Relaxed structures: P21/m TaS3(10-1) on Fm-3m Pt(110)

2 cells of TaS3(10-1) on 9 of Pt(110), with [010] along [1-11]; the film is strained by +1.8% and −3.2% in the plane and +0.4% along its normal. The learned potential PET-MAD placed the film on the substrate, for up to three pairs of terminations. DFT then relaxed up to 6 Å on each side of the interface, with the rest of the substrate held and the rest of the film rigid, and the same atoms of each slab alone.

The interface (81 Pt, 72 S and 24 Ta atoms), relaxed in r2SCAN+rVV10:
177
Lattice="-5.5655 3.9354 0 -8.3482 -11.8062 0 0 0 43.2" pbc="T T F"
Pt -13.903 -7.869 7.208
Pt -11.12 -7.869 7.208
Pt -8.338 -7.869 7.208
Pt -11.12 -3.934 7.208
Pt -8.338 -3.934 7.208
Pt -5.555 -3.934 7.208
Pt -8.338 0.002 7.208
Pt -5.555 0.002 7.208
Pt -2.772 0.002 7.208
Pt -9.732 -9.837 8.387
Pt -12.515 -5.902 8.387
Pt -9.732 -5.902 8.387
Pt -6.95 -5.902 8.387
Pt -9.732 -1.967 8.387
Pt -6.95 -1.967 8.387
Pt -4.167 -1.966 8.387
Pt -6.95 1.969 8.387
Pt -4.167 1.969 8.387
Pt -13.91 -7.869 9.887
Pt -11.127 -7.869 9.887
Pt -8.345 -7.869 9.887
Pt -11.127 -3.933 9.887
Pt -8.345 -3.933 9.887
Pt -5.562 -3.933 9.887
Pt -8.345 0.002 9.887
Pt -5.562 0.002 9.887
Pt -2.779 0.002 9.887
Pt -9.738 -9.838 11.271
Pt -12.52 -5.902 11.271
Pt -9.738 -5.902 11.271
Pt -6.955 -5.902 11.271
Pt -9.738 -1.967 11.271
Pt -6.955 -1.967 11.271
Pt -4.172 -1.967 11.271
Pt -6.955 1.968 11.271
Pt -4.172 1.968 11.271
Pt -11.131 -7.871 12.636
Pt -8.348 -7.871 12.636
Pt -5.566 -7.871 12.636
Pt -8.348 -3.935 12.636
Pt -5.566 -3.935 12.636
Pt -2.783 -3.935 12.636
Pt -5.566 0 12.636
Pt -2.783 0 12.636
Pt 0 0 12.636
Pt -9.752 -9.85 14.028
Pt -12.527 -5.93 14.011
Pt -9.735 -5.898 13.994
Pt -6.936 -5.856 14.044
Pt -9.724 -1.962 14.043
Pt -4.179 -1.962 14.044
Pt -1.39 -1.964 14.038
Pt -4.188 1.953 14.043
Pt -6.946 -1.976 14.07
Pt -8.344 -7.846 15.324
Pt -11.156 -7.895 15.433
Pt -11.115 -3.93 15.355
Pt -8.348 -0.002 15.43
Pt -2.8 -0.01 15.45
Pt -8.293 -3.918 15.487
Pt -5.541 -3.932 15.496
Pt -5.583 0.001 15.466
Pt -0.017 -0.006 15.474
Pt -6.985 -9.818 16.747
Pt -9.722 -5.86 16.727
Pt -9.849 -9.836 16.815
Pt -9.667 -2.037 16.846
Pt -1.385 -1.959 16.837
Pt -6.906 -5.925 16.863
Pt -4.202 -1.962 16.857
Pt -6.914 -1.921 16.93
Pt -4.212 1.933 16.877
Pt -8.444 -7.844 17.857
Pt -11.007 -4.007 18.093
Pt -2.814 -3.853 18.148
Pt -8.455 -11.649 18.229
Pt -11.352 -7.871 18.198
Pt -5.476 -4.161 18.247
Pt -5.514 0.054 18.234
Pt -8.186 -3.866 18.298
Pt -2.747 -0.103 18.289
S -11.446 -5.675 19.631
S -8.725 -7.787 19.966
S -3.4 -3.139 20.28
S -2.189 -1.164 20.252
S -4.965 0.766 20.348
S -8.751 -10.82 20.41
S -11.59 -8.685 20.416
S -6.462 -1.454 20.398
S -5.031 -5.089 20.45
S -7.758 -3.142 20.478
S -7.807 -6.412 21.206
S -10.537 -4.32 21.227
Ta -7.301 -8.936 21.577
Ta -10.321 -6.764 21.562
Ta -2.778 0.896 21.569
Ta -5.467 2.779 21.612
Ta -5.48 -3.175 21.907
Ta -8.458 -1.055 21.889
S -9.584 -8.903 22.752
S -4.144 -1.139 22.766
S -6.947 0.847 22.768
S -12.402 -7.016 22.863
S -6.829 -4.929 23.165
S -9.642 -2.936 23.151
S -1.377 -0.151 23.408
S -4.128 1.801 23.456
S -6.887 -2.01 23.73
S -4.087 -3.968 23.823
S -6.873 -7.97 23.888
S -9.665 -5.981 23.89
Ta -2.684 -2.013 24.629
Ta -5.466 -0.046 24.629
Ta -5.448 -5.925 25.015
Ta -8.23 -3.958 25.015
Ta -9.02 -8.028 25.142
Ta -11.803 -6.061 25.142
S -8.665 -10.474 25.6
S -11.448 -8.506 25.6
S -3.369 -0.032 25.999
S -6.151 1.936 25.999
S -7.678 -6.137 26.194
S -10.461 -4.169 26.194
S -4.615 -1.782 26.25
S -7.397 0.186 26.25
S -6.088 -3.875 26.281
S -8.871 -1.907 26.281
S -7.765 -9.214 26.982
S -10.547 -7.246 26.982
S -2.278 1.523 28.631
S -5.061 3.491 28.631
S -3.943 -3.812 29.332
S -6.726 -1.845 29.332
S -5.437 -5.915 29.358
S -8.22 -3.947 29.358
S -2.359 -1.551 29.415
S -5.141 0.417 29.415
S -6.665 -7.662 29.613
S -9.448 -5.695 29.613
S -9.726 -9.022 30.011
S -12.508 -7.054 30.011
Ta -1.02 0.339 30.469
Ta -3.803 2.307 30.469
Ta -4.587 -1.76 30.597
Ta -7.37 0.208 30.597
Ta -7.354 -5.679 30.984
Ta -10.136 -3.711 30.984
S -5.964 -3.711 31.773
S -8.747 -1.743 31.773
S -3.141 0.29 31.776
S -5.924 2.258 31.776
S -8.67 -7.54 32.127
S -11.453 -5.573 32.127
S -3.194 -2.74 32.463
S -5.977 -0.772 32.463
S -8.736 -10.578 32.836
S -11.518 -8.61 32.836
S -5.899 -6.571 32.817
S -8.682 -4.604 32.817
Ta -4.508 -4.6 33.613
Ta -7.291 -2.633 33.613
Ta -7.281 -8.527 33.991
Ta -10.064 -6.559 33.991
Ta -2.51 1.179 34.146
Ta -5.293 3.147 34.146
S -2.152 -1.265 34.618
S -4.935 0.703 34.618
S -5.193 -2.615 34.987
S -7.976 -0.647 34.987
S -9.507 -8.725 35.172
S -12.29 -6.757 35.172
S -7.918 -6.473 35.24
S -10.701 -4.505 35.24
S -6.44 -4.382 35.237
S -9.223 -2.414 35.237
S -1.256 -0.001 36
S -4.039 1.966 36

The strained slab of P21/m TaS3(10-1) alone (72 S and 24 Ta atoms), relaxed in r2SCAN+rVV10:
96
Lattice="-5.5655 3.9354 0 -8.3482 -11.8062 0 0 0 30.24" pbc="T T F"
S -8.78 -7.688 6.927
S -11.563 -5.721 6.927
S -8.867 -10.762 7.747
S -11.65 -8.794 7.748
S -3.624 -3.346 7.68
S -6.408 -1.379 7.678
S -2.116 -1.213 7.68
S -4.899 0.753 7.682
S -4.858 -5.091 7.915
S -7.641 -3.124 7.913
S -7.883 -6.421 8.306
S -10.666 -4.453 8.306
Ta -7.53 -8.872 8.786
Ta -10.312 -6.904 8.786
Ta -2.753 0.837 8.922
Ta -5.536 2.804 8.922
Ta -5.543 -3.107 9.311
Ta -8.325 -1.14 9.311
S -9.649 -8.917 10.096
S -12.431 -6.949 10.096
S -4.144 -1.128 10.105
S -6.925 0.839 10.105
S -6.852 -4.961 10.466
S -9.635 -2.994 10.466
S -1.362 -0.147 10.787
S -4.144 1.821 10.787
S -4.077 -3.986 11.145
S -6.86 -2.019 11.144
S -6.896 -7.978 11.152
S -9.678 -6.011 11.152
Ta -2.683 -2.015 11.944
Ta -5.466 -0.047 11.944
Ta -5.447 -5.927 12.329
Ta -8.229 -3.959 12.329
Ta -9.019 -8.03 12.457
Ta -11.802 -6.062 12.457
S -8.664 -10.475 12.914
S -11.447 -8.508 12.914
S -3.368 -0.033 13.313
S -6.15 1.935 13.313
S -7.677 -6.138 13.508
S -10.46 -4.171 13.508
S -6.087 -3.876 13.595
S -8.87 -1.908 13.595
S -4.614 -1.783 13.564
S -7.396 0.185 13.564
S -7.763 -9.216 14.296
S -10.546 -7.248 14.296
S -2.277 1.522 15.945
S -5.06 3.489 15.945
S -3.942 -3.814 16.646
S -6.725 -1.846 16.646
S -5.436 -5.916 16.672
S -8.219 -3.948 16.672
S -2.358 -1.552 16.729
S -5.141 0.416 16.729
S -6.664 -7.664 16.927
S -9.447 -5.696 16.927
S -9.725 -9.024 17.325
S -12.507 -7.056 17.325
Ta -1.019 0.338 17.783
Ta -3.802 2.306 17.783
Ta -4.586 -1.762 17.911
Ta -7.369 0.206 17.911
Ta -7.353 -5.68 18.299
Ta -10.135 -3.712 18.299
S -5.963 -3.712 19.087
S -8.746 -1.745 19.087
S -3.14 0.288 19.091
S -5.923 2.256 19.091
S -8.669 -7.542 19.441
S -11.452 -5.574 19.441
S -3.193 -2.741 19.777
S -5.976 -0.773 19.777
S -8.735 -10.579 20.15
S -11.518 -8.612 20.15
S -5.898 -6.573 20.131
S -8.681 -4.605 20.131
Ta -4.507 -4.602 20.927
Ta -7.29 -2.634 20.927
Ta -7.28 -8.528 21.305
Ta -10.063 -6.56 21.305
Ta -2.509 1.178 21.46
Ta -5.292 3.145 21.46
S -2.151 -1.266 21.932
S -4.934 0.701 21.932
S -5.192 -2.617 22.301
S -7.975 -0.649 22.301
S -9.506 -8.726 22.486
S -12.289 -6.758 22.486
S -7.917 -6.474 22.554
S -10.7 -4.506 22.554
S -6.439 -4.383 22.551
S -9.222 -2.415 22.551
S -1.255 -0.003 23.314
S -4.038 1.965 23.314
